Relaxed structures: C2BrNO

Hydrostatic pressure was applied to C2BrNO. The atoms and the lattice relaxed at each pressure.

C2BrNO (P-1), relaxed in rVV10 (our DFT code) (doubtful: two programs disagree under rVV10):
{"group": "P-1", "cell": {"a": 4.019, "b": 6.882, "c": 7.395, "alpha": 67.96, "beta": 76.04, "gamma": 84.15}, "sites": [["Br", "2i", 0.3201, 0.911, 0.2881], ["C", "2i", 0.176, 0.2005, 0.1658], ["C", "2i", 0.2901, 0.3356, 0.2491], ["N", "2i", 0.389, 0.4415, 0.3157], ["O", "2i", 0.0141, 0.2579, 0.0378]]}

C2BrNO (P-1), relaxed in LDA (CP2K):
{"group": "P-1", "cell": {"a": 3.86, "b": 6.745, "c": 7.274, "alpha": 108.51, "beta": 105.33, "gamma": 97.32}, "sites": [["Br", "2i", 0.3831, 0.9115, 0.7148], ["C", "2i", 0.34, 0.795, 0.1638], ["C", "2i", 0.468, 0.3382, 0.749], ["N", "2i", 0.3009, 0.4428, 0.6784], ["O", "2i", 0.0461, 0.7351, 0.0321]]}

C2BrNO (P-1), at 1.5 GPa, relaxed in HSE06+D3 (VASP) (doubtful: two programs disagree under rVV10):
{"group": "P-1", "cell": {"a": 3.895, "b": 6.78, "c": 7.306, "alpha": 68.66, "beta": 75.89, "gamma": 83.36}, "sites": [["Br", "2i", 0.3207, 0.918, 0.2853], ["C", "2i", 0.177, 0.2021, 0.1659], ["C", "2i", 0.2787, 0.3402, 0.2541], ["N", "2i", 0.3679, 0.4462, 0.3255], ["O", "2i", 0.0199, 0.2613, 0.0334]]}

C2BrNO (P-1), at 1.5 GPa, relaxed in rVV10 (our DFT code) (doubtful: two programs disagree under rVV10):
{"group": "P-1", "cell": {"a": 3.775, "b": 6.76, "c": 7.17, "alpha": 107.74, "beta": 104.9, "gamma": 97.51}, "sites": [["Br", "2i", 0.3787, 0.915, 0.7134], ["C", "2i", 0.3387, 0.7916, 0.1634], ["C", "2i", 0.4734, 0.3436, 0.7421], ["N", "2i", 0.3074, 0.4471, 0.6657], ["O", "2i", 0.0449, 0.732, 0.0257]]}

C2BrNO (P-1), at 1.5 GPa, relaxed in r2SCAN+D3(BJ) (our DFT code) (doubtful: two programs disagree under rVV10):
{"group": "P-1", "cell": {"a": 3.796, "b": 6.783, "c": 7.167, "alpha": 108.15, "beta": 105.12, "gamma": 97.17}, "sites": [["Br", "2i", 0.3815, 0.9195, 0.714], ["C", "2i", 0.3406, 0.7925, 0.163], ["C", "2i", 0.4698, 0.3428, 0.7453], ["N", "2i", 0.3052, 0.446, 0.6711], ["O", "2i", 0.0488, 0.7337, 0.0278]]}

C2BrNO (P-1), at 1.5 GPa, relaxed in LDA (CP2K):
{"group": "P-1", "cell": {"a": 3.653, "b": 6.63, "c": 6.976, "alpha": 107.96, "beta": 103.36, "gamma": 98.59}, "sites": [["Br", "2i", 0.3731, 0.9148, 0.7156], ["C", "2i", 0.3358, 0.7881, 0.1626], ["C", "2i", 0.4794, 0.3457, 0.7407], ["N", "2i", 0.3097, 0.4481, 0.6616], ["O", "2i", 0.0378, 0.7268, 0.023]]}

C2BrNO (P-1), at 3 GPa, relaxed in HSE06+D3 (VASP):
{"group": "P-1", "cell": {"a": 3.746, "b": 6.682, "c": 7.116, "alpha": 68.47, "beta": 75.01, "gamma": 82.9}, "sites": [["Br", "2i", 0.3276, 0.9173, 0.2863], ["C", "2i", 0.1765, 0.2047, 0.1644], ["C", "2i", 0.2721, 0.3442, 0.2573], ["N", "2i", 0.3602, 0.45, 0.3329], ["O", "2i", 0.0193, 0.265, 0.0265]]}

C2BrNO (P-1), at 3 GPa, relaxed in rVV10 (our DFT code):
{"group": "P-1", "cell": {"a": 3.663, "b": 6.678, "c": 6.991, "alpha": 108.01, "beta": 104.08, "gamma": 97.67}, "sites": [["Br", "2i", 0.3747, 0.9145, 0.7128], ["C", "2i", 0.3366, 0.7894, 0.1617], ["C", "2i", 0.4761, 0.347, 0.7406], ["N", "2i", 0.3057, 0.4498, 0.661], ["O", "2i", 0.0387, 0.729, 0.0197]]}

C2BrNO (P-1), at 3 GPa, relaxed in r2SCAN+D3(BJ) (our DFT code):
{"group": "P-1", "cell": {"a": 3.676, "b": 6.685, "c": 6.969, "alpha": 108.29, "beta": 104.22, "gamma": 97.45}, "sites": [["Br", "2i", 0.377, 0.9186, 0.7134], ["C", "2i", 0.3378, 0.7901, 0.1616], ["C", "2i", 0.4734, 0.3464, 0.7427], ["N", "2i", 0.3043, 0.4489, 0.6646], ["O", "2i", 0.0416, 0.7303, 0.0219]]}

C2BrNO (P-1), at 3 GPa, relaxed in LDA (CP2K):
{"group": "P-1", "cell": {"a": 3.551, "b": 6.548, "c": 6.822, "alpha": 108.13, "beta": 102.62, "gamma": 98.74}, "sites": [["Br", "2i", 0.3696, 0.914, 0.7146], ["C", "2i", 0.3328, 0.7862, 0.161], ["C", "2i", 0.4837, 0.349, 0.7392], ["N", "2i", 0.3078, 0.4499, 0.6566], ["O", "2i", 0.0314, 0.7248, 0.0171]]}

C2BrNO (P-1), at 4.5 GPa, relaxed in HSE06+D3 (VASP):
{"group": "P-1", "cell": {"a": 3.648, "b": 6.613, "c": 6.96, "alpha": 107.81, "beta": 104.73, "gamma": 97.3}, "sites": [["Br", "2i", 0.381, 0.9164, 0.7129], ["C", "2i", 0.3392, 0.7938, 0.1633], ["C", "2i", 0.4727, 0.3466, 0.7411], ["N", "2i", 0.3054, 0.4521, 0.663], ["O", "2i", 0.0398, 0.7327, 0.0219]]}

C2BrNO (P-1), at 4.5 GPa, relaxed in rVV10 (our DFT code):
{"group": "P-1", "cell": {"a": 3.586, "b": 6.614, "c": 6.865, "alpha": 108.23, "beta": 103.47, "gamma": 97.81}, "sites": [["Br", "2i", 0.3718, 0.9139, 0.7123], ["C", "2i", 0.3346, 0.788, 0.1605], ["C", "2i", 0.4785, 0.3494, 0.7398], ["N", "2i", 0.3037, 0.4513, 0.6578], ["O", "2i", 0.0336, 0.7271, 0.0156]]}

C2BrNO (P-1), at 4.5 GPa, relaxed in r2SCAN+D3(BJ) (our DFT code):
{"group": "P-1", "cell": {"a": 3.594, "b": 6.614, "c": 6.835, "alpha": 108.48, "beta": 103.63, "gamma": 97.58}, "sites": [["Br", "2i", 0.374, 0.9177, 0.7128], ["C", "2i", 0.3358, 0.7887, 0.1605], ["C", "2i", 0.4755, 0.3488, 0.7414], ["N", "2i", 0.3023, 0.4508, 0.661], ["O", "2i", 0.036, 0.7282, 0.0176]]}

C2BrNO (P-1), at 4.5 GPa, relaxed in LDA (CP2K):
{"group": "P-1", "cell": {"a": 3.476, "b": 6.485, "c": 6.712, "alpha": 108.29, "beta": 101.92, "gamma": 98.98}, "sites": [["Br", "2i", 0.3667, 0.9132, 0.714], ["C", "2i", 0.3307, 0.7846, 0.1601], ["C", "2i", 0.4869, 0.3515, 0.7382], ["N", "2i", 0.3053, 0.4509, 0.6533], ["O", "2i", 0.0267, 0.7229, 0.0135]]}
